Relaxed crystal structures

LiZr3In4 (I4/mmm), relaxed in r2SCAN+rVV10:
{"group": "I4/mmm", "cell": {"a": 6.221, "c": 8.751}, "sites": [["Li", "2a", 0, 0, 0], ["Zr", "2b", 0, 0, 0.5], ["Zr", "4c", 0, 0.5, 0], ["In", "8f", 0.25, 0.25, 0.25]]}

LiZr3In4 (I4/mmm), relaxed in PBEsol:
{"group": "I4/mmm", "cell": {"a": 6.18, "c": 8.694}, "sites": [["Li", "2a", 0, 0, 0], ["Zr", "2b", 0, 0, 0.5], ["Zr", "4c", 0, 0.5, 0], ["In", "8f", 0.25, 0.25, 0.25]]}

Li3YIn4 (I-4m2), relaxed in r2SCAN+rVV10:
{"group": "I-4m2", "cell": {"a": 7.041, "c": 7.116}, "sites": [["Y", "2a", 0, 0, 0], ["Li", "2b", 0, 0, 0.5], ["Li", "4f", 0, 0.5, 0.9479], ["In", "8h", 0.2226, 0.7226, 0.25]]}

Li3YIn4 (R32), relaxed in r2SCAN+rVV10:
{"group": "R32", "cell": {"a": 10.01, "c": 6.095}, "sites": [["Y", "3a", 0, 0, 0], ["Li", "9d", 0.5345, 0, 0], ["In", "3b", 0, 0, 0.5], ["In", "9e", 0.4685, 0, 0.5]]}

Li3YIn4 (Fmm2), relaxed in r2SCAN:
{"group": "Fmm2", "cell": {"a": 10.003, "b": 6.951, "c": 10.283}, "sites": [["Y", "4a", 0, 0, 0], ["Li", "4a", 0, 0, 0.4745], ["Li", "8d", 0.2729, 0, 0.7922], ["In", "8b", 0.25, 0.25, 0.0444], ["In", "8c", 0, 0.2796, 0.2353]]}
